Relaxed surfaces of RhGeS (P21/c)

Miller indices refer to the conventional cell with roughly a = 6.0 Å, b = 5.9 Å, c = 6.0 Å, beta = 111.8°. A slab's termination, or an adsorbate's site, needn't be the most stable one. Unless it was free, the lattice is the bulk crystal's, which may come from another functional.

A (100) slab (8 Ge, 8 Rh and 8 S atoms), relaxed in r2SCAN with the first 12 atoms held:
24
Lattice="5.9618 0 0 0 5.9873 0 0 0 23.6381" pbc="T T F"
Ge 0.774 2.989 9.866
Ge 2.207 5.983 9.866
Rh 5.939 0.739 10.62
Rh 3.004 3.732 10.62
S 3.72 1.522 10.934
S 5.222 4.515 10.934
S 0.739 1.472 12.705
S 2.241 4.466 12.705
Rh 2.958 2.255 13.018
Rh 0.023 5.249 13.018
Ge 3.755 0.005 13.772
Ge 5.188 2.998 13.772
S 2.287 1.492 7.216
S 0.694 4.486 7.216
Rh 0.082 2.277 7.8
Rh 2.899 5.271 7.8
Ge 5.157 0.042 8.073
Ge 3.786 3.035 8.073
Ge 2.176 2.952 15.565
Ge 0.805 5.946 15.565
Rh 3.063 0.716 15.838
Rh 5.88 3.71 15.838
S 5.267 1.501 16.422
S 3.675 4.495 16.422

A (001) slab (8 Ge, 8 Rh and 8 S atoms), relaxed in r2SCAN:
24
Lattice="5.9335 0 0 0 5.9618 0 0 0 24.1107" pbc="T T F"
S 5.553 2.249 7.329
Ge 2.738 0.772 7.687
Rh 1.807 2.928 7.809
S 1.157 5.126 8.056
Rh 4.917 0.062 8.189
Ge 4.095 3.719 8.396
Ge 1.759 2.237 10.076
S 4.579 0.715 10.295
Rh 0.855 5.948 10.42
Rh 3.973 2.959 10.903
S 0.231 3.75 11.031
Ge 3.036 5.18 11.351
Ge 0.739 0.782 12.76
S 3.544 2.212 13.08
Rh 5.736 3.003 13.207
Rh 2.92 0.013 13.691
S 5.13 5.247 13.816
Ge 2.017 3.725 14.035
Ge 5.614 2.242 15.714
Rh 4.792 5.9 15.922
S 2.619 0.835 16.055
Rh 1.969 3.034 16.302
Ge 1.037 5.19 16.424
S 4.156 3.713 16.781

A (010) slab (8 Ge, 8 Rh and 8 S atoms), relaxed in r2SCAN:
24
Lattice="5.9335 0 0 -2.1582 5.5849 0 0 0 24.83" pbc="T T F"
S 4.462 1.007 7.22
Ge 0.955 3.389 7.238
Rh 2.939 4.525 8.031
Rh 0.721 1.144 8.104
S -0.762 4.524 8.592
Ge 3.024 2.071 8.725
S 0.277 1.768 10.19
Ge 1.944 4.895 10.188
Rh -0.22 3.942 10.905
Rh 3.987 1.668 10.957
Ge 1.816 0.719 11.707
S 3.507 3.855 11.653
Ge 0.737 3.511 13.123
S 4.587 1.063 13.176
Rh 0.859 1.15 13.925
Rh 2.908 4.46 13.873
Ge 3.023 2.103 14.642
S -0.802 4.56 14.64
Ge 1.945 4.864 16.105
S 0.317 1.732 16.238
Rh -0.358 3.937 16.726
Rh 4.018 1.732 16.799
Ge 2.034 0.596 17.591
S 3.383 3.799 17.61

A (11-1) slab (12 Ge, 12 Rh and 12 S atoms), relaxed in r2SCAN with the first 12 atoms held:
36
Lattice="6.7412 0 0 -3.323 7.727 0 0 0 25.0448" pbc="T T F"
S 5.145 2.397 10.963
Ge 1.601 2.185 11.274
Rh -1.406 4.632 11.74
Rh 3.626 0.803 11.769
Rh 6.438 0.669 11.86
Rh 1.406 4.568 11.889
Ge -1.601 7.015 12.356
S 1.596 6.802 12.667
Ge 3.431 4.345 13.34
S -0.113 4.08 13.608
S 3.436 1.992 13.815
Ge -0.109 1.728 14.082
S 1.768 5.575 7.204
Ge -1.723 5.303 7.713
Rh 3.064 3.879 8.139
Rh 0.336 3.966 8.121
Rh 1.842 7.715 8.051
Rh -1.811 7.665 8.232
Ge 5.084 2.418 8.544
S 1.626 2.195 8.861
Ge 0.098 7.485 9.609
S 3.282 7.289 9.688
S 0.079 5.106 10.039
Ge 3.311 4.919 10.303
S -1.563 6.967 14.734
Ge 1.567 6.749 15.092
Rh 1.932 1.534 15.536
Rh 3.617 5.376 15.589
Rh 4.725 1.411 15.713
Rh -0.351 5.257 15.661
Ge 1.703 3.924 15.959
S 4.929 3.663 16.603
Ge 0.013 0.702 16.719
S 3.153 0.983 17.473
Ge -0.51 6.395 17.871
S 3.803 6.537 17.865
